Relaxed structures from a DFT study of Rh(111) under a methylated silica monolayer that faces it with 2 metal-bound oxygens and 2 hydroxyl groups per Si8O12 cell

They can include metastable forms and reference structures, such as a clean host or a free molecule. Learned potentials proposed many of the starting structures, and made any amorphous part.

A slab (C4H14O16Rh52Si8), relaxed in r2SCAN+rVV10 with the first 26 atoms held:
94
Lattice="9.3751 2.3197 0 -6.6965 6.9592 0 0 0 30" pbc="T T F"
Rh 0 0 7.5
Rh -1.339 2.32 7.5
Rh 1.339 2.32 7.5
Rh 4.018 2.32 7.5
Rh 6.697 2.32 7.5
Rh -2.679 4.639 7.5
Rh 0 4.639 7.5
Rh 2.679 4.639 7.5
Rh 5.357 4.639 7.5
Rh -4.018 6.959 7.5
Rh -1.339 6.959 7.5
Rh 1.339 6.959 7.5
Rh 4.018 6.959 7.5
Rh 0 1.546 9.687
Rh 2.679 1.546 9.687
Rh 5.357 1.546 9.687
Rh -1.339 3.866 9.687
Rh 1.339 3.866 9.687
Rh 4.018 3.866 9.687
Rh 6.697 3.866 9.687
Rh -5.357 6.186 9.687
Rh -2.679 6.186 9.687
Rh 0 6.186 9.687
Rh 2.679 6.186 9.687
Rh 5.357 6.186 9.687
Rh 1.339 8.506 9.687
Rh 1.339 0.771 11.831
Rh -2.672 3.089 11.848
Rh -0.004 3.087 11.834
Rh 2.685 3.089 11.824
Rh 8.029 3.088 11.849
Rh -4.016 5.428 11.849
Rh -1.343 5.419 11.831
Rh 1.335 5.411 11.824
Rh 4.027 5.41 11.822
Rh -0.004 7.736 11.839
Rh 2.674 7.733 11.829
Rh 5.371 3.083 11.874
Rh -2.679 7.745 11.867
Rh 1.327 2.339 13.949
Rh -1.336 2.338 14.014
Rh 6.703 2.278 14.049
Rh 4.01 2.37 14.015
Rh -2.686 4.649 13.986
Rh -0.005 4.645 13.999
Rh 2.663 4.665 13.967
Rh 5.345 4.673 13.993
Rh -6.682 6.944 13.966
Rh -1.332 6.936 13.979
Rh 1.345 6.934 13.997
Rh 4.012 6.956 13.985
Rh -4.029 6.946 14.052
O 3.696 2.583 16.039
O -1.299 2.036 16.109
O 6.934 2.201 16.132
H 3.011 1.344 16.205
H 7.542 3.433 16.214
O -4.114 7.347 16.201
O 0 4.174 16.914
O 0.896 6.637 16.903
O 5.121 4.682 17.045
Si 3.87 3.642 17.223
O -3.739 4.956 17.233
Si 0.768 8.212 17.31
Si -0.782 2.849 17.412
O 2.565 4.592 17.421
Si 1.074 5.184 17.632
Si -3.735 6.532 17.562
O 2.246 8.686 17.791
Si 5.723 5.847 18.019
O -2.296 7.04 18.099
O 0.218 1.939 18.303
O -2.077 3.219 18.316
O 4.13 2.744 18.57
O -0.186 8.421 18.619
O -4.784 6.906 18.744
Si 0.351 0.391 18.813
Si 4.925 1.37 18.967
C 0.709 5.301 19.439
H 3.786 6.231 19.467
H -0.355 5.488 19.596
C 4.827 5.944 19.628
H 0.971 4.363 19.936
H 1.268 6.109 19.916
H 4.837 4.984 20.146
H -4.088 4.375 20.275
C 9.127 2.572 20.546
H 8.075 2.858 20.607
C -2.002 8.061 20.772
H 2.526 8.508 20.915
H 3.633 0.987 21.002
H -1.48 7.165 21.11
H 0.323 0.906 21.208
H 5.074 1.951 21.344

A slab (C4H14O16Rh52Si8), relaxed in r2SCAN+rVV10 with the first 26 atoms held:
94
Lattice="9.3751 2.3197 0 -6.6965 6.9592 0 0 0 30" pbc="T T F"
Rh 0 0 7.5
Rh -1.339 2.32 7.5
Rh 1.339 2.32 7.5
Rh 4.018 2.32 7.5
Rh 6.697 2.32 7.5
Rh -2.679 4.639 7.5
Rh 0 4.639 7.5
Rh 2.679 4.639 7.5
Rh 5.357 4.639 7.5
Rh -4.018 6.959 7.5
Rh -1.339 6.959 7.5
Rh 1.339 6.959 7.5
Rh 4.018 6.959 7.5
Rh 0 1.546 9.687
Rh 2.679 1.546 9.687
Rh 5.357 1.546 9.687
Rh -1.339 3.866 9.687
Rh 1.339 3.866 9.687
Rh 4.018 3.866 9.687
Rh 6.697 3.866 9.687
Rh -5.357 6.186 9.687
Rh -2.679 6.186 9.687
Rh 0 6.186 9.687
Rh 2.679 6.186 9.687
Rh 5.357 6.186 9.687
Rh 1.339 8.506 9.687
Rh -0.002 3.086 11.831
Rh 2.687 3.09 11.818
Rh -4.017 5.406 11.821
Rh -1.343 5.409 11.828
Rh 1.339 5.409 11.818
Rh 4.03 5.405 11.839
Rh -2.674 7.734 11.815
Rh 2.675 7.729 11.82
Rh 1.358 0.759 11.858
Rh -2.678 3.099 11.904
Rh 5.372 3.087 11.858
Rh 8.034 3.089 11.85
Rh -0.022 7.721 11.882
Rh -1.304 2.347 14.018
Rh 1.354 2.333 13.98
Rh 3.995 2.337 13.97
Rh 6.73 2.277 14.044
Rh -2.685 4.633 14.006
Rh 0.028 4.646 13.979
Rh 2.662 4.64 13.977
Rh 5.33 4.649 14.041
Rh -6.665 6.939 13.969
Rh 1.352 6.936 13.983
Rh 3.991 6.946 13.982
Rh -4.039 6.976 13.999
Rh -1.336 6.974 14.024
O -2.801 6.473 15.656
O -1.129 2.114 16.152
O 6.844 2.365 16.185
O 5.233 4.294 16.193
H 5.77 3.437 16.278
H 7.746 3.549 16.255
Si -3.316 7.027 17.081
O 3.567 1.686 17.23
O 2.162 7.968 17.269
O 1.149 2.777 17.352
Si -0.449 2.859 17.426
O -0.908 4.397 17.398
O 4.378 6.461 17.393
O -4.888 6.749 17.364
O -0.186 6.92 17.353
Si 0.591 8.325 17.368
Si 4.645 4.893 17.588
Si 3.631 7.811 17.918
O 3.25 4.191 17.998
Si 2.599 2.704 18.066
Si -0.964 5.794 18.218
O -2.514 6.28 18.295
O 5.745 4.575 18.74
O -0.981 2.1 18.764
O 6.976 2.172 18.765
Si 7.016 3.716 19.296
C 2.451 2.182 19.83
H 0.809 5.286 19.817
C 3.534 7.789 19.761
H 2.027 1.18 19.906
C -0.236 5.6 19.899
H 2.985 6.91 20.108
H 3.018 8.675 20.136
H -4.84 5.439 20.197
H 3.435 2.17 20.305
H 1.808 2.864 20.392
H -0.262 6.543 20.448
H -0.77 4.846 20.482
C 6.994 3.724 21.133
H 6.105 3.217 21.512
H 7.871 3.215 21.538
H 6.987 4.746 21.515

A slab (C4H14O16Rh52Si8), relaxed in r2SCAN+rVV10 with the first 26 atoms held:
94
Lattice="9.3751 2.3197 0 -6.6965 6.9592 0 0 0 30" pbc="T T F"
Rh 0 0 7.5
Rh -1.339 2.32 7.5
Rh 1.339 2.32 7.5
Rh 4.018 2.32 7.5
Rh 6.697 2.32 7.5
Rh -2.679 4.639 7.5
Rh 0 4.639 7.5
Rh 2.679 4.639 7.5
Rh 5.357 4.639 7.5
Rh -4.018 6.959 7.5
Rh -1.339 6.959 7.5
Rh 1.339 6.959 7.5
Rh 4.018 6.959 7.5
Rh 0 1.546 9.687
Rh 2.679 1.546 9.687
Rh 5.357 1.546 9.687
Rh -1.339 3.866 9.687
Rh 1.339 3.866 9.687
Rh 4.018 3.866 9.687
Rh 6.697 3.866 9.687
Rh -5.357 6.186 9.687
Rh -2.679 6.186 9.687
Rh 0 6.186 9.687
Rh 2.679 6.186 9.687
Rh 5.357 6.186 9.687
Rh 1.339 8.506 9.687
Rh 1.335 0.773 11.821
Rh -2.689 3.094 11.846
Rh 0 3.092 11.82
Rh 5.353 3.103 11.832
Rh -4.026 5.408 11.844
Rh 1.355 5.407 11.844
Rh -2.683 7.737 11.81
Rh 0.003 7.731 11.809
Rh 2.682 7.727 11.833
Rh 2.701 3.093 11.887
Rh 8.01 3.08 11.86
Rh -1.34 5.43 11.854
Rh 4.018 5.417 11.885
Rh -0.004 0.023 13.984
Rh -1.32 2.323 13.984
Rh 1.322 2.305 13.992
Rh 3.985 2.303 14.001
Rh 6.736 2.327 14.008
Rh -2.663 4.646 13.982
Rh -0.013 4.625 13.981
Rh 5.388 4.655 14.028
Rh -1.334 6.926 13.965
Rh -4.04 6.959 13.978
Rh 1.344 6.957 13.963
Rh 4.017 7.011 14.044
Rh 2.634 4.621 14.069
O 5.384 1.52 15.546
O 5.215 4.462 16.172
O 2.713 4.759 16.205
H 4.202 4.493 16.277
O 3.809 7.103 16.286
H 3.261 6.26 16.36
O -1.427 6.18 16.833
Si -1.183 7.764 16.988
O -2.379 3.829 17.188
O 0.278 4.251 17.292
O 2.093 2.433 17.418
Si 1.874 4.041 17.383
Si 6.135 4.821 17.466
Si -5.566 5.79 17.577
O -4.243 6.715 17.591
O 0.282 7.95 17.647
O 2.587 9.155 17.617
Si -1.188 4.822 17.676
O 7.16 3.637 17.767
O 4.432 1.415 18.037
Si 2.826 1.228 18.217
Si 7.8 2.248 18.26
O 5.133 4.973 18.729
O 2.461 4.718 18.765
O 3.664 7.141 18.879
Si 3.739 5.568 19.323
C -1.309 5.099 19.498
H -2.307 5.454 19.764
H -0.577 5.841 19.829
C 2.388 1.284 20.008
H -1.121 4.174 20.048
H 1.32 1.103 20.148
C 7.802 2.164 20.101
H 2.618 2.265 20.428
H 6.773 2.135 20.466
H 8.288 3.036 20.544
H 1.623 8.23 20.455
H -3.762 7.488 20.576
C 3.752 5.468 21.157
H 3.887 4.437 21.488
H 2.813 5.834 21.576
H 4.566 6.066 21.571

A slab (C4H14O16Rh52Si8), relaxed in r2SCAN+rVV10 with the first 26 atoms held:
94
Lattice="9.3751 2.3197 0 -6.6965 6.9592 0 0 0 30" pbc="T T F"
Rh 0 0 7.5
Rh -1.339 2.32 7.5
Rh 1.339 2.32 7.5
Rh 4.018 2.32 7.5
Rh 6.697 2.32 7.5
Rh -2.679 4.639 7.5
Rh 0 4.639 7.5
Rh 2.679 4.639 7.5
Rh 5.357 4.639 7.5
Rh -4.018 6.959 7.5
Rh -1.339 6.959 7.5
Rh 1.339 6.959 7.5
Rh 4.018 6.959 7.5
Rh 0 1.546 9.687
Rh 2.679 1.546 9.687
Rh 5.357 1.546 9.687
Rh -1.339 3.866 9.687
Rh 1.339 3.866 9.687
Rh 4.018 3.866 9.687
Rh 6.697 3.866 9.687
Rh -5.357 6.186 9.687
Rh -2.679 6.186 9.687
Rh 0 6.186 9.687
Rh 2.679 6.186 9.687
Rh 5.357 6.186 9.687
Rh 1.339 8.506 9.687
Rh -2.677 3.094 11.831
Rh -0.002 3.089 11.846
Rh 5.362 3.094 11.825
Rh -4.023 5.421 11.817
Rh -1.34 5.435 11.847
Rh 1.34 5.415 11.825
Rh 4.019 5.413 11.823
Rh -2.686 7.737 11.812
Rh 0.004 7.738 11.813
Rh 2.674 7.744 11.845
Rh 1.33 0.787 11.863
Rh 2.692 3.081 11.872
Rh 8.026 3.093 11.922
Rh -1.385 2.336 14.032
Rh 3.994 2.332 13.999
Rh 6.704 2.312 14.014
Rh 1.356 2.36 14.049
Rh -2.695 4.652 13.97
Rh -0.002 4.663 13.958
Rh 2.689 4.66 13.987
Rh 5.334 4.663 13.986
Rh -4.014 6.938 13.974
Rh -1.339 6.925 13.974
Rh 1.367 6.938 13.999
Rh 4.03 6.946 13.978
Rh 2.694 9.25 14.056
O -1.18 8.303 15.591
O 1.199 2.441 16.19
O -1.308 2.796 16.2
H 0.676 1.009 16.254
H -0.299 2.754 16.289
O -6.376 7.016 16.275
O 0.89 7.162 16.797
Si -0.671 7.577 16.937
O 2.014 4.79 17.162
O 5.866 4.09 17.257
O -1.445 6.204 17.299
O -4.046 6.272 17.316
O 3.577 2.725 17.429
Si 2.031 3.184 17.35
Si -5.643 6.264 17.532
Si -2.201 2.662 17.559
O 3.281 7.051 17.723
Si 1.851 6.276 17.772
O -2.714 4.086 18.104
Si -2.748 5.703 18.114
O 5.828 1.638 18.194
Si 4.997 3.039 18.152
O -1.266 1.979 18.695
O 1.28 2.793 18.754
O 0.683 0.18 18.854
Si 0.218 1.679 19.304
C 1.22 6.19 19.503
H 0.313 5.584 19.55
H 4.324 4.707 19.803
C 4.749 3.702 19.855
C -2.797 6.293 19.861
H 0.992 7.186 19.888
H -2.858 7.383 19.894
H 1.961 5.726 20.158
H 4.072 3.075 20.439
H 5.701 3.772 20.386
H -3.677 5.892 20.368
H -1.912 5.987 20.422
C 0.155 1.758 21.137
H -0.559 1.033 21.532
H -0.148 2.751 21.473
H 1.134 1.538 21.568

A slab (C4H14O16Rh52Si8), relaxed in r2SCAN+rVV10 with the first 26 atoms held:
94
Lattice="9.3751 2.3197 0 -6.6965 6.9592 0 0 0 30" pbc="T T F"
Rh 0 0 7.5
Rh -1.339 2.32 7.5
Rh 1.339 2.32 7.5
Rh 4.018 2.32 7.5
Rh 6.697 2.32 7.5
Rh -2.679 4.639 7.5
Rh 0 4.639 7.5
Rh 2.679 4.639 7.5
Rh 5.357 4.639 7.5
Rh -4.018 6.959 7.5
Rh -1.339 6.959 7.5
Rh 1.339 6.959 7.5
Rh 4.018 6.959 7.5
Rh 0 1.546 9.687
Rh 2.679 1.546 9.687
Rh 5.357 1.546 9.687
Rh -1.339 3.866 9.687
Rh 1.339 3.866 9.687
Rh 4.018 3.866 9.687
Rh 6.697 3.866 9.687
Rh -5.357 6.186 9.687
Rh -2.679 6.186 9.687
Rh 0 6.186 9.687
Rh 2.679 6.186 9.687
Rh 5.357 6.186 9.687
Rh 1.339 8.506 9.687
Rh -0.003 3.087 11.84
Rh 2.687 3.091 11.821
Rh 8.034 3.098 11.85
Rh -4.015 5.406 11.817
Rh -1.339 5.41 11.82
Rh 1.339 5.407 11.817
Rh 4.032 5.406 11.837
Rh -2.673 7.737 11.816
Rh 2.674 7.733 11.816
Rh 1.358 0.761 11.855
Rh -2.666 3.107 11.911
Rh 5.377 3.094 11.874
Rh -0.022 7.724 11.875
Rh -1.306 2.341 14.045
Rh 1.353 2.33 13.978
Rh 3.997 2.339 13.983
Rh 6.711 2.279 14.049
Rh -2.687 4.643 14.012
Rh 0.031 4.645 13.981
Rh 2.664 4.64 13.978
Rh 5.329 4.635 14.044
Rh -6.674 6.941 13.966
Rh 1.353 6.935 13.975
Rh 3.984 6.949 13.97
Rh -4.05 6.975 13.987
Rh -1.326 6.973 14.009
O -2.822 6.287 15.609
O -1.158 2.047 16.11
O 7.011 2.292 16.204
H 7.556 3.258 16.236
O 5.29 4.806 16.281
H 5.545 5.744 16.366
Si -3.531 6.403 17.054
O 2.212 0.736 17.242
O 3.615 2.973 17.226
O -0.055 6.801 17.222
O -4.452 5.077 17.28
O 2.333 7.814 17.267
Si 0.757 8.184 17.341
Si -0.645 2.871 17.379
O -1.184 4.398 17.354
O 0.964 3 17.506
Si 4.443 4.3 17.598
Si 2.323 2.217 17.894
O 3.409 5.466 18.06
Si -0.949 5.801 18.137
Si 3.531 7.096 18.082
O -2.432 6.47 18.255
O -1.225 2.107 18.708
O 7.162 1.944 18.779
O 5.499 4.032 18.794
Si 6.956 3.483 19.289
C 2.529 2.165 19.727
H 0.833 5.174 19.681
C -0.183 5.562 19.795
H -5.693 6.468 19.845
C 3.586 7.7 19.821
H 3.355 1.506 20.004
H 2.74 3.163 20.12
H 1.618 1.806 20.211
H -0.129 6.51 20.335
H -0.751 4.85 20.398
H 4.433 7.267 20.358
H 2.669 7.435 20.352
C 7.001 3.507 21.125
H 6.216 2.871 21.539
H 7.962 3.144 21.495
H 6.851 4.519 21.506
